Relaxed crystal structures

CsPb2Ta3O10 (P4/mmm), relaxed in HSE06:
{"group": "P4/mmm", "cell": {"a": 3.948, "c": 15.589}, "sites": [["Cs", "1a", 0, 0, 0], ["Pb", "2g", 0, 0, 0.3556], ["Ta", "1d", 0.5, 0.5, 0.5], ["Ta", "2h", 0.5, 0.5, 0.22], ["O", "2e", 0, 0.5, 0.5], ["O", "2h", 0.5, 0.5, 0.1069], ["O", "2h", 0.5, 0.5, 0.3734], ["O", "4i", 0, 0.5, 0.244]]}

Pb3Ta4O13 (R3m), relaxed in HSE06:
{"group": "R3m", "cell": {"a": 7.48, "c": 18.328}, "sites": [["Ta", "3a", 0, 0, 0], ["Ta", "9b", 0.4994, 0.5006, 0.4982], ["Pb", "9b", 0.1633, 0.8367, 0.3222], ["O", "3a", 0, 0, 0.3492], ["O", "9b", 0.8762, 0.1238, 0.0638], ["O", "9b", 0.1272, 0.8728, 0.941], ["O", "9b", 0.1226, 0.8774, 0.1917], ["O", "9b", 0.8783, 0.1217, 0.8153]]}

Pb2Ta2O7 (Ima2), relaxed in HSE06:
{"group": "Ima2", "cell": {"a": 10.57, "b": 7.919, "c": 7.492}, "sites": [["Pb", "4a", 0, 0, 0.04], ["Pb", "4b", 0.25, 0.6968, 0.2493], ["Ta", "4a", 0, 0.5, 0.0264], ["Ta", "4b", 0.25, 0.2424, 0.2716], ["O", "4b", 0.25, 0.1679, 0.0223], ["O", "8c", 0.4095, 0.7152, 1.0321], ["O", "8c", 0.3786, 0.423, 0.2134], ["O", "8c", 0.3858, 0.4157, 0.8288]]}

PbTa2O6 (P4/m), relaxed in HSE06:
{"group": "P4/m", "cell": {"a": 12.708, "c": 3.891}, "sites": [["Pb", "1a", 0, 0, 0], ["Pb", "4j", 0.2145, 0.6976, 0], ["Ta", "2f", 0, 0.5, 0.5], ["Ta", "4k", 0.0686, 0.2155, 0.5], ["Ta", "4k", 0.5612, 0.2911, 0.5], ["O", "4k", 0.3436, 0.0017, 0.5], ["O", "4k", 0.8446, 0.5023, 0.5], ["O", "4k", 0.1388, 0.0613, 0.5], ["O", "4k", 0.6472, 0.429, 0.5], ["O", "4k", 0.2796, 0.7818, 0.5], ["O", "2e", 0, 0.5, 0], ["O", "4j", 0.0915, 0.2007, 0], ["O", "4j", 0.5919, 0.2939, 0]]}

Pb5Ta4O15 (C2), relaxed in HSE06:
{"group": "C2", "cell": {"a": 9.839, "b": 5.823, "c": 11.68, "beta": 90.34}, "sites": [["Pb", "2a", 0, 0, 0], ["Pb", "4c", 0.1681, 0.511, 0.7648], ["Pb", "4c", 0.1688, 0.4395, 0.4466], ["Ta", "4c", 0.0047, 0.0188, 0.695], ["Ta", "4c", 0.1666, 0.5306, 0.1007], ["O", "2a", 0, 0.5723, 0], ["O", "4c", 0.0793, 0.2859, 0.6149], ["O", "4c", 0.0819, 0.8104, 0.1895], ["O", "4c", 0.0848, 0.3106, 0.194], ["O", "4c", 0.0935, 0.7947, 0.6158], ["O", "4c", 0.1637, 0.047, 0.3867], ["O", "4c", 0.165, 0.0674, 0.8101], ["O", "4c", 0.2467, 0.8176, 0.9999]]}

Pb5Ta4O15 (R-3m), relaxed in HSE06:
{"group": "R-3m", "cell": {"a": 5.754, "c": 35.376}, "sites": [["Pb", "3a", 0, 0, 0], ["Pb", "6c", 0, 0, 0.1864], ["Pb", "6c", 0, 0, 0.4213], ["Ta", "6c", 0, 0, 0.0966], ["Ta", "6c", 0, 0, 0.3015], ["O", "9e", 0.5, 0, 0], ["O", "18h", 0.5122, 0.4878, 0.204], ["O", "18h", 0.4999, 0.5001, 0.3959]]}
